Relaxed structures from a DFT study of these cases:
- tetrakis(dimethylamido)hafnium adsorbed on a full inhibitor layer of butylamine (bound by BuNH2 → C4H11N*; 1.7 per nm²) on amorphous Si3N4 with 4.3 NH2 and 4.3 NH per nm²
- the reaction N-H* + Hf(NMe2)4 → N-Hf(NMe2)3* + HNMe2 (Hf(NMe2)4 = tetrakis(dimethylamido)hafnium) at a full inhibitor layer of butylamine (bound by BuNH2 → C4H11N*; 1.7 per nm²) on amorphous Si3N4 with 4.3 NH2 and 4.3 NH per nm²
- the reaction [C4H10N]H* + Hf(NMe2)4 → [C4H10N]Hf(NMe2)3* + HNMe2 (Hf(NMe2)4 = tetrakis(dimethylamido)hafnium) at a full inhibitor layer of butylamine (bound by BuNH2 → C4H11N*; 1.7 per nm²) on amorphous Si3N4 with 4.3 NH2 and 4.3 NH per nm²
- tetrakis(dimethylamido)hafnium adsorbed on a full inhibitor layer of butylamine (bound by BuNH2 → C4H11N*; 1.7 per nm²), less one molecule per cell, on amorphous Si3N4 with 4.3 NH2 and 4.3 NH per nm²
- the reaction N-H* + Hf(NMe2)4 → N-Hf(NMe2)3* + HNMe2 (Hf(NMe2)4 = tetrakis(dimethylamido)hafnium) at a full inhibitor layer of butylamine (bound by BuNH2 → C4H11N*; 1.7 per nm²), less one molecule per cell, on amorphous Si3N4 with 4.3 NH2 and 4.3 NH per nm²
- the reaction [C4H10N]H* + Hf(NMe2)4 → [C4H10N]Hf(NMe2)3* + HNMe2 (Hf(NMe2)4 = tetrakis(dimethylamido)hafnium) at a full inhibitor layer of butylamine (bound by BuNH2 → C4H11N*; 1.7 per nm²), less one molecule per cell, on amorphous Si3N4 with 4.3 NH2 and 4.3 NH per nm²

They can include metastable forms and reference structures, such as a clean host or a free molecule. Learned potentials proposed many of the starting structures, and made any amorphous part.

A slab (C16H74HfN52Si31), relaxed in r2SCAN+rVV10 with the first 39 atoms held:
174
Lattice="10.7284 0 0 0.5929 10.8538 0 0 0 30" pbc="T T F"
H 2.188 4.547 6
H 5.754 2.33 6.18
H 10.494 4.261 6.169
H 3.997 7.335 6.398
H 6.981 8.052 6.417
H 3.483 2.948 6.589
H 6.258 10.457 6.727
H 5.228 4.859 6.786
Si 1.007 4.577 6.898
H 1.956 8.568 7.009
H 10.335 1.802 7.178
N 3.734 6.919 7.282
Si 5.192 1.868 7.478
N 3.711 2.662 7.536
N 8.811 6.255 7.483
H 2.967 10.382 7.474
N 5.474 0.144 7.553
H 8.732 0.884 7.606
H 11.187 8.916 7.608
N 0.959 6.191 7.706
Si 7.428 7.49 7.714
N 8.138 0.096 7.828
Si 4.791 5.75 7.882
Si 2.231 7.385 7.867
N 10.335 8.554 8.019
N 1.193 3.546 8.275
Si 10.277 6.88 8.401
N 3.258 10.443 8.433
Si 10.619 2.415 8.501
N 6.178 6.616 8.522
Si 6.697 0.455 8.707
N 6.376 2.136 8.839
Si 2.889 3.427 8.774
Si 9.291 9.658 8.783
Si 8.696 4.95 8.914
N 7.897 8.588 8.904
N 9.094 3.269 8.985
N 3.942 4.813 9.137
N 2.371 7.853 9.543
Si 2.203 0.779 9.614
N 0.483 1.087 9.576
Si 3.502 9.246 9.627
Si 7.548 2.991 9.775
N 9.805 5.954 9.774
N 7.281 4.707 9.931
N 3.059 2.23 10.012
N 5.028 8.673 10.038
Si 6.715 8.973 10.109
Si 6.469 6.222 10.227
N 7.017 10.671 10.293
N 9.583 10.445 10.394
N 3.283 10.516 10.822
Si 3.955 5.043 10.851
Si 10.518 0.122 10.955
Si 1.953 7.02 11.113
N 8.081 2.145 11.201
N 5.053 6.245 11.233
N 7.054 7.644 11.186
Si 7.729 0.406 11.263
N 2.331 5.287 11.306
Si 10.013 5.666 11.428
Si 4.747 7.903 11.624
Si 3.615 2.38 11.67
N 4.576 3.741 11.732
N 10.544 4.029 11.729
N 0.844 9.533 11.749
N 11.101 6.94 11.81
H 5.573 3.679 11.868
N 3.057 7.943 12.128
Si 9.531 2.655 12.172
N 10.531 1.242 12.303
Si 4.162 10.578 12.294
N 4.522 1.119 12.424
Si 1.427 4.189 12.373
N 8.635 5.825 12.411
N 2.187 2.64 12.606
Si 10.557 8.393 12.636
Si 7.906 7.352 12.694
N 5.154 9.219 12.712
H 6.142 9.448 12.731
N 7.262 0.235 12.927
Si 2.077 9.208 12.893
H 8.405 5.057 13.027
N 8.977 8.569 13.04
Si 1.266 1.325 13.321
H 8.188 10.155 13.278
N 2.824 10.685 13.399
Si 5.899 1.113 13.452
N 8.976 3.076 13.775
H 7.079 3.075 14.035
H 5.408 3.328 14.007
N 1.248 4.778 14.004
H 6.037 6.522 13.95
N 6.794 7.19 14.015
N 0.964 8.534 13.997
N 6.151 2.649 14.088
H 0.829 5.699 14.07
H 9.666 3.66 14.24
H 8.859 2.246 14.348
H 2.103 4.774 14.548
H 1.23 7.738 14.561
H 5.415 10.101 14.56
H 3.55 7.774 14.847
N 5.383 0.035 14.923
N 0.983 1.751 14.942
H 7.242 7.093 14.916
H 4.28 5.467 15.048
H 0.838 2.724 15.169
H 6.819 10.445 15.294
H 8.798 9.649 15.466
H 0.599 1.127 15.64
H 4.069 1.53 15.628
H 9.625 7.401 15.565
H 11.038 9.167 15.73
H 2.812 9.728 15.698
C 3.65 7.898 15.936
C 4.668 0.722 16.057
C 4.149 5.406 16.138
H 4.728 8.082 16.095
H 3.626 4.46 16.327
H 9.029 0.107 16.359
H 6.143 4.571 16.421
H 2.223 6.37 16.37
N 2.837 9.002 16.417
C 9.309 9.917 16.402
H 3.981 0 16.505
C 10.051 7.644 16.546
H 6.384 1.891 16.593
C 3.275 6.576 16.595
N 10.48 9.053 16.592
H 6.041 6.312 16.705
C 5.51 5.366 16.824
H 10.9 6.992 16.753
C 5.662 1.229 17.082
H 8.62 9.795 17.242
H 9.299 7.465 17.314
H 6.22 0.373 17.483
H 2.206 1.575 17.591
H 0.807 2.65 17.654
H 3.336 6.676 17.687
H 4.451 2.829 17.847
H 5.393 5.192 17.897
H 4.96 9.04 18.037
C 1.288 1.786 18.141
Hf 1.746 9.543 18.074
N 0.414 0.63 18.151
H 9.308 1.707 18.195
C 4.986 1.957 18.236
H 4.229 1.304 18.681
C 9.881 0.965 18.778
H 9.247 0.083 18.896
H 6.744 3.062 18.869
C 4.786 9.362 19.066
H 1.567 2.104 19.159
H 9.675 8.716 19.191
N 3.445 9.861 19.225
C 5.99 2.394 19.293
H 5.544 10.123 19.321
N 0.964 8.14 19.368
H 9.911 7.003 19.565
H 6.513 1.531 19.714
C 10.304 8.017 19.747
H 4.995 8.499 19.726
H 10.026 1.398 19.781
H 1.533 6.171 19.906
H 2.836 7.376 19.934
H 5.501 2.919 20.115
C 1.774 7.221 20.139
C 3.247 10.355 20.571
H 2.229 10.736 20.7
H 3.349 0.323 20.811
H 10.159 8.224 20.819
H 1.62 7.352 21.221
H 3.405 9.571 21.331

A slab (C14H67HfN51Si31), relaxed in r2SCAN+rVV10 with the first 39 atoms held:
164
Lattice="10.7284 0 0 0.5929 10.8538 0 0 0 30" pbc="T T F"
H 2.188 4.547 6
H 5.754 2.33 6.18
H 10.494 4.261 6.169
H 3.997 7.335 6.398
H 6.981 8.052 6.417
H 3.483 2.948 6.589
H 6.258 10.457 6.727
H 5.228 4.859 6.786
Si 1.007 4.577 6.898
H 1.956 8.568 7.009
H 10.335 1.802 7.178
N 3.734 6.919 7.282
Si 5.192 1.868 7.478
N 3.711 2.662 7.536
N 8.811 6.255 7.483
H 2.967 10.382 7.474
N 5.474 0.144 7.553
H 8.732 0.884 7.606
H 11.187 8.916 7.608
N 0.959 6.191 7.706
Si 7.428 7.49 7.714
N 8.138 0.096 7.828
Si 4.791 5.75 7.882
Si 2.231 7.385 7.867
N 10.335 8.554 8.019
N 1.193 3.546 8.275
Si 10.277 6.88 8.401
N 3.258 10.443 8.433
Si 10.619 2.415 8.501
N 6.178 6.616 8.522
Si 6.697 0.455 8.707
N 6.376 2.136 8.839
Si 2.889 3.427 8.774
Si 9.291 9.658 8.783
Si 8.696 4.95 8.914
N 7.897 8.588 8.904
N 9.094 3.269 8.985
N 3.942 4.813 9.137
N 2.371 7.853 9.543
Si 2.203 0.78 9.616
N 0.484 1.084 9.577
Si 3.504 9.247 9.63
Si 7.538 2.996 9.785
N 9.814 5.952 9.77
N 7.284 4.711 9.922
N 3.055 2.231 10.013
N 5.025 8.667 10.056
Si 6.715 8.967 10.109
Si 6.468 6.215 10.228
N 7.021 10.667 10.292
N 9.592 10.436 10.399
Si 3.974 5.025 10.846
N 3.279 10.516 10.827
Si 10.524 0.124 10.965
Si 1.968 7.012 11.116
N 8.096 2.141 11.197
N 7.063 7.632 11.171
Si 7.734 0.406 11.258
N 2.353 5.285 11.326
N 5.058 6.234 11.255
Si 10.032 5.656 11.417
N 4.664 3.678 11.599
Si 4.749 7.894 11.644
Si 3.637 2.369 11.662
N 10.57 4.026 11.717
N 0.383 6.94 11.807
N 0.838 9.542 11.798
N 3.054 7.939 12.147
Si 9.543 2.661 12.16
N 10.547 1.253 12.302
H 5.344 3.832 12.329
Si 4.152 10.568 12.307
N 4.516 1.105 12.447
Si 1.443 4.183 12.387
N 8.644 5.809 12.381
N 2.218 2.638 12.62
Si 10.544 8.384 12.621
Si 7.919 7.334 12.669
N 5.157 9.216 12.725
H 6.144 9.457 12.705
N 7.26 0.24 12.916
Si 2.073 9.19 12.929
H 8.449 5.064 13.037
N 8.967 8.572 13.01
Si 1.277 1.332 13.332
H 8.177 10.164 13.275
N 2.813 10.672 13.412
Si 5.901 1.107 13.459
N 8.983 3.098 13.756
H 7.093 3.085 14.047
N 1.238 4.715 14.025
H 6.161 6.36 13.963
N 6.808 7.133 13.969
N 0.963 8.433 14.046
N 6.185 2.625 14.124
H 9.683 3.667 14.226
H 0.739 5.565 14.246
H 1.284 7.483 14.238
H 8.842 2.273 14.332
H 5.438 3.225 14.439
H 2.033 4.616 14.643
H 5.529 10.044 14.567
H 4.515 7.561 14.837
N 5.402 0.038 14.932
H 4.704 5.176 14.949
H 7.164 7.282 14.901
N 0.99 1.694 14.968
H 9.569 9.885 14.957
H 0.696 2.626 15.22
H 9.407 7.587 15.293
H 3.386 9.493 15.327
H 9.457 5.827 15.382
H 6.856 10.558 15.371
H 8.831 0.707 15.512
H 0.572 0.967 15.549
H 4.017 1.533 15.518
C 9.567 10.518 15.845
C 4.195 7.695 15.877
C 4.55 0.702 15.986
C 4.535 5.158 16.036
H 2.67 6.215 15.971
C 9.579 6.75 15.977
N 3.176 8.724 15.958
H 3.97 4.239 16.237
H 4.391 10.836 16.311
C 3.67 6.361 16.399
H 5.108 7.971 16.44
H 8.671 10.262 16.45
H 6.458 4.23 16.487
Hf 1.2 8.624 16.542
H 6.466 5.987 16.604
N 10.882 6.835 16.599
N 10.778 10.369 16.616
H 8.768 6.74 16.728
H 6.175 1.833 16.834
C 5.862 5.097 16.784
H 0.425 4.755 16.888
C 5.388 1.147 17.166
H 10.096 1.475 17.414
C 0.379 5.697 17.462
H 3.533 6.409 17.486
H 5.891 0.269 17.595
C 10.168 0.425 17.747
H 4.071 2.709 17.828
H 5.687 5.033 17.861
H 1.313 5.805 18.014
C 4.529 1.804 18.239
H 10.295 5.579 18.197
H 0.346 0.32 18.344
H 9.302 0.247 18.406
H 3.756 9.018 18.429
H 3.702 1.133 18.497
N 1.715 8.596 18.529
H 10.441 8.178 19.022
H 6.17 2.801 19.249
C 2.976 8.862 19.177
C 5.328 2.147 19.489
C 0.672 8.376 19.511
H 3.283 8.031 19.834
H 2.928 9.76 19.817
H 5.731 1.244 19.953
H 4.709 2.655 20.229
H 0.896 7.517 20.163
H 0.538 9.251 20.167

A slab (C12H63HfN51Si31), relaxed in r2SCAN+rVV10 with the first 39 atoms held:
158
Lattice="10.7284 0 0 0.5929 10.8538 0 0 0 30" pbc="T T F"
H 2.188 4.547 6
H 5.754 2.33 6.18
H 10.494 4.261 6.169
H 3.997 7.335 6.398
H 6.981 8.052 6.417
H 3.483 2.948 6.589
H 6.258 10.457 6.727
H 5.228 4.859 6.786
Si 1.007 4.577 6.898
H 1.956 8.568 7.009
H 10.335 1.802 7.178
N 3.734 6.919 7.282
Si 5.192 1.868 7.478
N 3.711 2.662 7.536
N 8.811 6.255 7.483
H 2.967 10.382 7.474
N 5.474 0.144 7.553
H 8.732 0.884 7.606
H 11.187 8.916 7.608
N 0.959 6.191 7.706
Si 7.428 7.49 7.714
N 8.138 0.096 7.828
Si 4.791 5.75 7.882
Si 2.231 7.385 7.867
N 10.335 8.554 8.019
N 1.193 3.546 8.275
Si 10.277 6.88 8.401
N 3.258 10.443 8.433
Si 10.619 2.415 8.501
N 6.178 6.616 8.522
Si 6.697 0.455 8.707
N 6.376 2.136 8.839
Si 2.889 3.427 8.774
Si 9.291 9.658 8.783
Si 8.696 4.95 8.914
N 7.897 8.588 8.904
N 9.094 3.269 8.985
N 3.942 4.813 9.137
N 2.371 7.853 9.543
Si 2.204 0.78 9.611
N 0.487 1.086 9.576
Si 3.502 9.246 9.623
Si 7.535 2.997 9.785
N 9.812 5.952 9.78
N 7.295 4.716 9.941
N 3.062 2.231 10.009
N 5.025 8.663 10.024
Si 6.712 8.971 10.104
Si 6.473 6.221 10.236
N 7.018 10.666 10.29
N 9.591 10.434 10.4
Si 3.979 5.03 10.839
N 3.285 10.518 10.818
Si 10.526 0.114 10.959
Si 1.957 7.048 11.125
N 8.091 2.133 11.183
N 7.049 7.65 11.193
Si 7.727 0.403 11.26
N 2.361 5.307 11.337
N 5.056 6.239 11.252
Si 10.012 5.697 11.444
Si 3.662 2.374 11.646
N 4.692 3.68 11.58
Si 4.745 7.902 11.614
N 10.544 4.045 11.768
N 11.107 6.966 11.814
N 0.876 9.55 11.781
N 3.064 7.958 12.149
Si 9.514 2.665 12.16
N 10.547 1.268 12.286
Si 4.173 10.573 12.278
N 4.538 1.103 12.417
H 5.269 3.871 12.388
Si 1.444 4.201 12.35
N 8.657 5.868 12.461
N 2.227 2.666 12.598
Si 7.916 7.402 12.708
Si 10.578 8.42 12.67
N 5.169 9.219 12.681
H 6.153 9.468 12.65
N 7.259 0.238 12.921
H 8.351 5.054 12.982
N 8.993 8.616 13.01
Si 2.091 9.227 12.954
Si 1.281 1.346 13.26
H 8.228 10.175 13.287
N 2.855 10.727 13.411
Si 5.877 1.043 13.493
N 8.864 3.026 13.719
H 3.743 4.971 13.682
N 1.259 4.946 13.986
H 0.313 5.326 14.038
H 1.856 5.772 14.028
H 5.975 6.802 14.003
N 0.962 8.585 14.036
H 8.474 2.188 14.138
N 6.826 7.342 14.063
H 6.84 3.106 14.24
N 6.028 2.506 14.31
H 9.462 3.483 14.421
H 5.27 4.972 14.542
H 5.968 9.758 14.584
H 5.196 2.956 14.681
C 4.192 5.17 14.653
H 4.116 6.263 14.829
H 1.086 7.939 14.8
N 0.873 1.829 14.896
H 7.302 7.081 14.919
N 5.913 10.738 14.902
H 4.316 0.034 15.047
H 10.598 1.901 15.037
H 8.376 5.082 15.438
H 8.031 0.366 15.478
H 8.184 9.53 15.541
H 1.205 1.142 15.565
H 9.816 6.101 15.649
N 3.598 4.378 15.703
C 9.247 5.275 16.09
C 8.095 10.478 16.085
C 6.042 0.013 16.214
Hf 1.514 4.023 16.179
N 10.071 4.097 16.261
H 3.331 1.599 16.367
H 8.385 2.786 16.381
H 3.057 6.801 16.357
H 5.931 1.045 16.548
H 5.452 3.91 16.659
H 10.333 9.024 16.741
H 10.796 10.714 16.72
C 9.296 3.077 16.94
C 4.492 4.417 16.859
H 6.123 10.212 16.924
H 8.838 5.64 17.047
H 9.891 2.176 17.113
H 4.746 5.45 17.147
H 1.843 7.854 17.101
C 2.38 6.896 17.204
C 2.851 1.473 17.345
N 1.452 5.787 17.272
C 10.242 9.963 17.29
H 2.378 0.473 17.377
C 8.78 10.36 17.441
N 1.92 2.548 17.579
H 4.028 3.942 17.725
H 8.938 3.42 17.928
H 8.109 0.458 17.98
H 8.257 9.614 18.05
H 3.657 1.458 18.099
H 2.995 6.987 18.115
H 10.707 6.975 18.234
H 10.731 9.845 18.259
C 0.531 6.031 18.365
H 10.53 5.226 18.453
C 1.402 2.502 18.927
H 0.863 1.561 19.13
H 0.703 3.322 19.102
H 1.067 6.109 19.324
H 2.203 2.581 19.68

A slab (C4H39N47Si31), relaxed in r2SCAN+rVV10 with the first 39 atoms held:
121
Lattice="10.7284 0 0 0.5929 10.8538 0 0 0 25" pbc="T T F"
H 2.188 4.547 6
H 5.754 2.33 6.18
H 10.494 4.261 6.169
H 3.997 7.335 6.398
H 6.981 8.052 6.418
H 3.483 2.948 6.589
H 6.258 10.457 6.727
H 5.228 4.859 6.786
Si 1.007 4.577 6.898
H 1.956 8.568 7.009
H 10.335 1.802 7.179
N 3.734 6.919 7.282
Si 5.192 1.868 7.478
N 3.711 2.662 7.536
N 8.811 6.255 7.483
H 2.967 10.382 7.474
N 5.474 0.144 7.553
H 8.732 0.884 7.606
H 11.187 8.916 7.608
N 0.959 6.191 7.706
Si 7.428 7.49 7.714
N 8.138 0.096 7.828
Si 4.791 5.75 7.882
Si 2.231 7.385 7.867
N 10.335 8.554 8.019
N 1.193 3.546 8.275
Si 10.277 6.88 8.401
N 3.258 10.443 8.433
Si 10.619 2.415 8.501
N 6.178 6.616 8.522
Si 6.697 0.455 8.707
N 6.376 2.136 8.839
Si 2.889 3.427 8.774
Si 9.291 9.658 8.783
Si 8.696 4.95 8.914
N 7.897 8.588 8.904
N 9.094 3.269 8.985
N 3.942 4.813 9.137
N 2.371 7.853 9.543
Si 2.199 0.78 9.611
N 0.481 1.084 9.578
Si 3.5 9.245 9.622
Si 7.539 2.994 9.785
N 9.809 5.957 9.779
N 7.289 4.711 9.933
N 3.055 2.232 10.011
N 5.026 8.665 10.03
Si 6.715 8.968 10.105
Si 6.472 6.218 10.232
N 7.02 10.666 10.291
N 9.589 10.434 10.402
Si 3.966 5.038 10.841
N 3.279 10.516 10.816
Si 10.527 0.109 10.967
Si 1.952 7.032 11.127
N 8.093 2.138 11.198
N 7.059 7.642 11.185
Si 7.731 0.402 11.261
N 2.344 5.298 11.311
N 5.058 6.238 11.252
Si 10.017 5.675 11.436
N 4.651 3.695 11.61
Si 4.739 7.901 11.616
Si 3.64 2.375 11.652
N 10.556 4.034 11.732
N 11.103 6.946 11.836
N 0.856 9.53 11.78
N 3.061 7.948 12.146
Si 9.542 2.656 12.16
N 10.55 1.248 12.303
H 5.364 3.847 12.305
Si 4.166 10.57 12.276
N 4.533 1.109 12.41
Si 1.444 4.194 12.37
N 8.637 5.831 12.421
N 2.218 2.646 12.612
H 6.158 9.473 12.623
Si 7.905 7.359 12.697
Si 10.561 8.402 12.681
N 5.176 9.22 12.682
N 7.256 0.221 12.921
Si 2.083 9.21 12.941
H 8.387 5.048 13.01
N 8.973 8.573 13.051
Si 1.29 1.33 13.309
H 8.206 10.149 13.282
N 2.851 10.693 13.402
Si 5.888 1.068 13.46
N 8.962 3.076 13.757
H 5.995 6.577 13.92
N 1.276 4.787 14.003
H 0.948 5.745 14.047
N 6.78 7.208 14.024
N 0.955 8.578 14.042
H 7.034 3.043 14.107
N 6.145 2.554 14.221
H 9.635 3.671 14.232
H 8.833 2.247 14.328
H 5.367 3.167 14.41
H 5.777 9.86 14.52
H 2.122 4.714 14.556
H 1.121 7.879 14.748
N 1.009 1.738 14.949
H 7.239 7.013 14.904
N 5.827 10.831 14.873
H 4.245 0.225 14.999
H 0.728 2.688 15.149
H 0.514 1.069 15.52
H 8.068 9.539 15.454
H 7.961 0.36 15.556
C 7.982 10.438 16.076
C 5.938 0.009 16.191
H 5.856 1.026 16.576
H 10.302 9.124 16.609
H 5.989 10.191 16.861
H 10.625 10.798 17.02
C 10.093 9.902 17.345
C 8.598 10.173 17.444
H 8.093 9.315 17.902
H 7.823 0.172 18.107
H 10.511 9.599 18.306

A slab (C12H63HfN51Si31), relaxed in r2SCAN+rVV10 with the first 39 atoms held:
158
Lattice="10.7284 0 0 0.5929 10.8538 0 0 0 30" pbc="T T F"
H 2.188 4.547 6
H 5.754 2.33 6.18
H 10.494 4.261 6.169
H 3.997 7.335 6.398
H 6.981 8.052 6.417
H 3.483 2.948 6.589
H 6.258 10.457 6.727
H 5.228 4.859 6.786
Si 1.007 4.577 6.898
H 1.956 8.568 7.009
H 10.335 1.802 7.178
N 3.734 6.919 7.282
Si 5.192 1.868 7.478
N 3.711 2.662 7.536
N 8.811 6.255 7.483
H 2.967 10.382 7.474
N 5.474 0.144 7.553
H 8.732 0.884 7.606
H 11.187 8.916 7.608
N 0.959 6.191 7.706
Si 7.428 7.49 7.714
N 8.138 0.096 7.828
Si 4.791 5.75 7.882
Si 2.231 7.385 7.867
N 10.335 8.554 8.019
N 1.193 3.546 8.275
Si 10.277 6.88 8.401
N 3.258 10.443 8.433
Si 10.619 2.415 8.501
N 6.178 6.616 8.522
Si 6.697 0.455 8.707
N 6.376 2.136 8.839
Si 2.889 3.427 8.774
Si 9.291 9.658 8.783
Si 8.696 4.95 8.914
N 7.897 8.588 8.904
N 9.094 3.269 8.985
N 3.942 4.813 9.137
N 2.371 7.853 9.543
Si 2.201 0.78 9.611
N 0.486 1.08 9.567
Si 3.505 9.247 9.623
Si 7.539 2.991 9.79
N 9.807 5.96 9.782
N 7.293 4.714 9.937
N 3.061 2.231 10.011
N 5.028 8.663 10.032
Si 6.718 8.968 10.107
Si 6.479 6.219 10.236
N 7.017 10.663 10.286
N 9.592 10.423 10.398
Si 3.983 5.034 10.839
N 3.284 10.517 10.822
Si 10.523 0.117 10.956
Si 1.955 7.05 11.126
Si 7.73 0.404 11.249
N 8.081 2.126 11.185
N 7.067 7.643 11.192
N 2.366 5.31 11.345
N 5.06 6.243 11.256
Si 10.012 5.682 11.44
Si 3.671 2.376 11.644
N 4.694 3.686 11.58
Si 4.74 7.905 11.619
N 10.549 4.035 11.737
N 0.379 6.956 11.823
N 0.869 9.545 11.784
Si 9.492 2.671 12.232
N 3.061 7.96 12.153
N 10.555 1.264 12.272
H 5.324 3.863 12.349
Si 1.432 4.191 12.325
Si 4.172 10.58 12.283
N 4.545 1.107 12.42
N 8.654 5.839 12.459
N 2.238 2.672 12.601
H 6.15 9.473 12.645
Si 7.921 7.375 12.706
Si 10.579 8.41 12.675
N 5.166 9.222 12.686
N 7.264 0.191 12.901
H 8.436 5.034 13.043
N 8.998 8.583 13.05
Si 2.088 9.234 12.95
Si 1.279 1.355 13.24
H 8.237 10.121 13.258
N 2.848 10.739 13.418
Si 5.912 1.038 13.464
H 3.687 5.101 13.719
N 8.974 3.037 13.795
N 1.225 4.91 13.993
H 10.982 5.227 14.019
H 1.76 5.779 14.024
H 5.993 6.731 13.991
N 6.812 7.318 14.049
N 0.969 8.588 14.045
H 6.965 3.07 14.126
H 8.518 2.198 14.154
N 6.125 2.505 14.261
H 5.239 4.964 14.522
H 5.299 3.011 14.556
H 5.95 9.777 14.565
H 10.518 2.196 14.661
C 4.175 5.193 14.687
N 0.777 1.92 14.845
H 1.116 7.916 14.782
H 7.282 7.127 14.924
N 5.924 10.757 14.887
H 4.333 0.082 15.032
H 4.147 6.262 14.974
H 9.645 3.691 15.09
H 8.057 0.331 15.468
H 0.75 1.144 15.5
H 9.731 6.098 15.534
H 8.172 9.508 15.516
N 3.597 4.319 15.686
H 8.197 5.22 15.654
H 2.884 1.158 16.076
Hf 1.577 3.896 16.11
N 9.903 4.059 16.091
C 9.187 5.344 16.108
C 8.1 10.453 16.068
C 6.055 0.019 16.192
H 5.967 1.056 16.521
H 5.497 3.856 16.526
H 2.991 6.649 16.496
H 8.173 2.928 16.594
H 10.795 10.573 16.712
C 4.514 4.253 16.823
H 10.278 8.904 16.772
H 6.125 10.233 16.908
H 9.726 2.142 16.961
C 9.197 3.096 16.955
C 2.652 1.181 17.145
H 9.061 5.717 17.125
H 4.698 5.249 17.257
C 2.305 6.688 17.34
H 1.73 7.625 17.263
C 10.214 9.858 17.3
H 2.066 0.273 17.379
N 1.42 5.539 17.366
C 8.765 10.306 17.43
N 1.961 2.401 17.493
H 4.11 3.618 17.612
H 3.603 1.093 17.697
H 8.119 0.404 17.973
H 9.142 3.458 17.984
H 8.208 9.579 18.032
H 2.906 6.766 18.261
H 10.695 9.75 18.274
H 10.663 6.643 18.402
H 10.531 4.882 18.549
C 0.51 5.707 18.477
C 1.8 2.48 18.927
H 1.286 3.396 19.215
H 1.219 1.629 19.318
H 2.771 2.467 19.45
H 1.058 5.753 19.432

A slab (C10H56HfN50Si31), relaxed in r2SCAN+rVV10 with the first 39 atoms held:
148
Lattice="10.7284 0 0 0.5929 10.8538 0 0 0 30" pbc="T T F"
H 2.188 4.547 6
H 5.754 2.33 6.18
H 10.494 4.261 6.169
H 3.997 7.335 6.398
H 6.981 8.052 6.417
H 3.483 2.948 6.589
H 6.258 10.457 6.727
H 5.228 4.859 6.786
Si 1.007 4.577 6.898
H 1.956 8.568 7.009
H 10.335 1.802 7.178
N 3.734 6.919 7.282
Si 5.192 1.868 7.478
N 3.711 2.662 7.536
N 8.811 6.255 7.483
H 2.967 10.382 7.474
N 5.474 0.144 7.553
H 8.732 0.884 7.606
H 11.187 8.916 7.608
N 0.959 6.191 7.706
Si 7.428 7.49 7.714
N 8.138 0.096 7.828
Si 4.791 5.75 7.882
Si 2.231 7.385 7.867
N 10.335 8.554 8.019
N 1.193 3.546 8.275
Si 10.277 6.88 8.401
N 3.258 10.443 8.433
Si 10.619 2.415 8.501
N 6.178 6.616 8.522
Si 6.697 0.455 8.707
N 6.376 2.136 8.839
Si 2.889 3.427 8.774
Si 9.291 9.658 8.783
Si 8.696 4.95 8.914
N 7.897 8.588 8.904
N 9.094 3.269 8.985
N 3.942 4.813 9.137
N 2.371 7.853 9.543
Si 2.202 0.78 9.611
N 0.485 1.085 9.572
Si 3.504 9.246 9.622
Si 7.535 2.996 9.785
N 9.813 5.95 9.78
N 7.294 4.716 9.941
N 3.061 2.232 10.009
N 5.026 8.659 10.027
Si 6.714 8.968 10.106
Si 6.473 6.222 10.235
N 7.017 10.665 10.291
N 9.587 10.433 10.4
Si 3.976 5.035 10.84
N 3.285 10.516 10.815
Si 10.524 0.113 10.959
Si 1.951 7.049 11.125
N 8.087 2.133 11.186
N 7.063 7.643 11.188
Si 7.725 0.402 11.261
N 2.357 5.309 11.328
N 5.057 6.242 11.255
Si 10.014 5.69 11.443
Si 3.656 2.375 11.648
N 4.68 3.69 11.594
Si 4.736 7.905 11.618
N 10.546 4.038 11.762
N 11.102 6.962 11.819
N 0.865 9.541 11.776
Si 9.519 2.654 12.158
N 3.058 7.954 12.152
N 10.543 1.258 12.284
Si 1.446 4.193 12.337
Si 4.163 10.575 12.281
N 4.535 1.107 12.415
H 5.285 3.872 12.382
N 8.664 5.856 12.465
N 2.23 2.664 12.6
H 6.152 9.475 12.633
Si 7.913 7.384 12.706
Si 10.567 8.417 12.672
N 5.17 9.223 12.68
N 7.253 0.24 12.925
Si 2.084 9.229 12.948
H 8.348 5.039 12.974
N 8.982 8.602 13.038
Si 1.269 1.358 13.299
H 8.217 10.178 13.297
N 2.847 10.717 13.404
Si 5.874 1.059 13.486
N 8.855 3.056 13.721
N 1.302 4.903 13.982
H 3.845 4.971 14.032
H 5.985 6.679 13.953
N 6.799 7.272 14.042
N 0.952 8.593 14.038
H 0.379 5.325 14.074
H 1.942 5.69 14.062
H 8.57 2.193 14.178
H 6.887 3.105 14.199
N 6.058 2.527 14.295
H 9.562 3.458 14.33
H 5.935 9.793 14.57
H 5.245 3.007 14.659
H 1.088 7.905 14.76
N 0.878 1.894 14.856
H 7.264 7.05 14.914
N 5.872 10.772 14.89
H 4.268 0.066 14.992
H 5.224 5.069 15.121
C 4.13 5.184 15.066
H 3.932 6.256 15.258
H 0.36 1.202 15.393
H 7.926 0.615 15.604
H 8.233 9.742 15.559
Hf 1.519 3.511 15.992
N 3.475 4.306 16.015
H 10.039 6.571 15.97
C 8.034 10.649 16.143
C 5.948 0.057 16.224
H 8.589 4.495 16.378
H 1.005 6.474 16.502
H 2.724 0.903 16.648
H 5.748 1.066 16.584
N 10.687 4.662 16.659
C 10.721 6.106 16.706
H 10.527 9.764 16.726
H 6.061 10.198 16.899
H 9.394 3.047 17.011
C 9.394 4.141 17.044
H 5.263 4.023 17.127
H 9.985 0.611 17.21
C 4.219 4.352 17.268
C 8.653 10.512 17.53
C 10.177 10.481 17.474
C 2.448 1.156 17.677
N 1.666 2.374 17.706
H 4.267 5.373 17.681
H 10.434 6.491 17.697
H 3.756 3.71 18.018
H 8.276 9.597 17.999
H 1.887 0.299 18.082
H 9.121 4.441 18.069
H 7.732 0.488 18.167
H 3.376 1.243 18.27
H 10.606 10.209 18.44
C 1.226 2.668 19.049
H 0.619 3.574 19.06
H 0.627 1.844 19.47
H 2.074 2.821 19.738
